Relaxed structures: R-3m Bi(01-12) on Cmce P(010)

2 cells of Bi(01-12) on 3 of P(010), with [2-1-10] along [001]; the film is strained by +2.9% and −0.9% in the plane and −0.3% along its normal. The learned potential PET-MAD placed the film on the substrate, for up to three pairs of terminations. DFT then relaxed up to 6 Å on each side of the interface, with the rest of the substrate held and the rest of the film rigid, and the same atoms of each slab alone.

The interface (Bi16P60), relaxed in r2SCAN+rVV10:
76
Lattice="0 4.4837 0 -9.8614 0 0 0 0 50.4" pbc="T T F"
P -6.582 0.436 7.054
P -3.295 0.436 7.054
P -0.008 0.436 7.054
P -8.226 1.893 7.061
P -4.939 1.893 7.061
P -1.651 1.893 7.061
P -6.583 4.137 9.146
P -3.296 4.137 9.146
P -0.009 4.137 9.146
P -8.225 2.674 9.151
P -4.938 2.674 9.151
P -1.651 2.674 9.151
P -8.218 0.387 12.366
P -4.931 0.387 12.366
P -1.644 0.387 12.366
P -6.574 1.855 12.366
P -3.287 1.855 12.366
P 0 1.855 12.366
P -6.574 2.629 14.477
P -3.287 2.629 14.477
P 0 2.629 14.477
P -8.218 4.097 14.477
P -4.931 4.097 14.477
P -1.644 4.097 14.477
P -6.574 0.387 17.696
P -3.287 0.387 17.696
P 0 0.387 17.696
P -8.218 1.855 17.696
P -4.931 1.855 17.696
P -1.644 1.855 17.696
P -8.218 2.629 19.807
P -4.931 2.629 19.807
P -1.644 2.629 19.807
P -6.574 4.097 19.807
P -3.287 4.097 19.807
P 0 4.097 19.807
P -8.218 0.387 23.026
P -4.931 0.387 23.026
P -1.644 0.387 23.026
P -6.574 1.855 23.026
P -3.287 1.855 23.026
P 0 1.855 23.026
P -6.574 2.629 25.137
P -3.287 2.629 25.137
P 0 2.629 25.137
P -8.218 4.097 25.137
P -4.931 4.097 25.137
P -1.644 4.097 25.137
P -6.57 0.32 28.334
P -3.278 0.322 28.337
P -8.213 1.791 28.334
P -4.922 1.792 28.328
P -9.856 0.315 28.366
P -1.634 1.796 28.364
P -8.206 2.555 30.466
P -4.926 2.554 30.462
P -1.64 2.557 30.493
P -9.851 4.037 30.495
P -6.565 4.041 30.467
P -3.285 4.039 30.469
Bi -9.221 2.177 33.801
Bi -4.334 2.191 33.843
Bi -2.287 4.442 33.819
Bi -7.174 4.429 33.861
Bi -9.65 2.193 36.864
Bi -4.717 2.195 36.906
Bi -6.789 4.427 36.926
Bi -1.856 4.428 36.884
Bi -9.267 2.185 40.281
Bi -4.336 2.185 40.281
Bi -7.187 4.429 40.292
Bi -2.257 4.429 40.292
Bi -9.622 2.19 43.33
Bi -4.692 2.19 43.33
Bi -6.731 4.432 43.357
Bi -1.801 4.432 43.357

The strained slab of R-3m Bi(01-12) alone (Bi16), relaxed in r2SCAN+rVV10:
16
Lattice="0 4.4837 0 -9.8614 0 0 0 0 23.04" pbc="T T F"
Bi -9.258 2.131 6.77
Bi -4.326 2.131 6.77
Bi -7.227 4.372 6.795
Bi -2.296 4.372 6.795
Bi -9.671 2.13 9.813
Bi -4.74 2.131 9.813
Bi -6.809 4.373 9.84
Bi -1.879 4.373 9.839
Bi -9.261 2.194 13.241
Bi -4.33 2.194 13.241
Bi -7.181 4.437 13.252
Bi -2.251 4.437 13.252
Bi -9.616 2.199 16.29
Bi -4.686 2.199 16.29
Bi -6.725 4.44 16.317
Bi -1.794 4.44 16.317
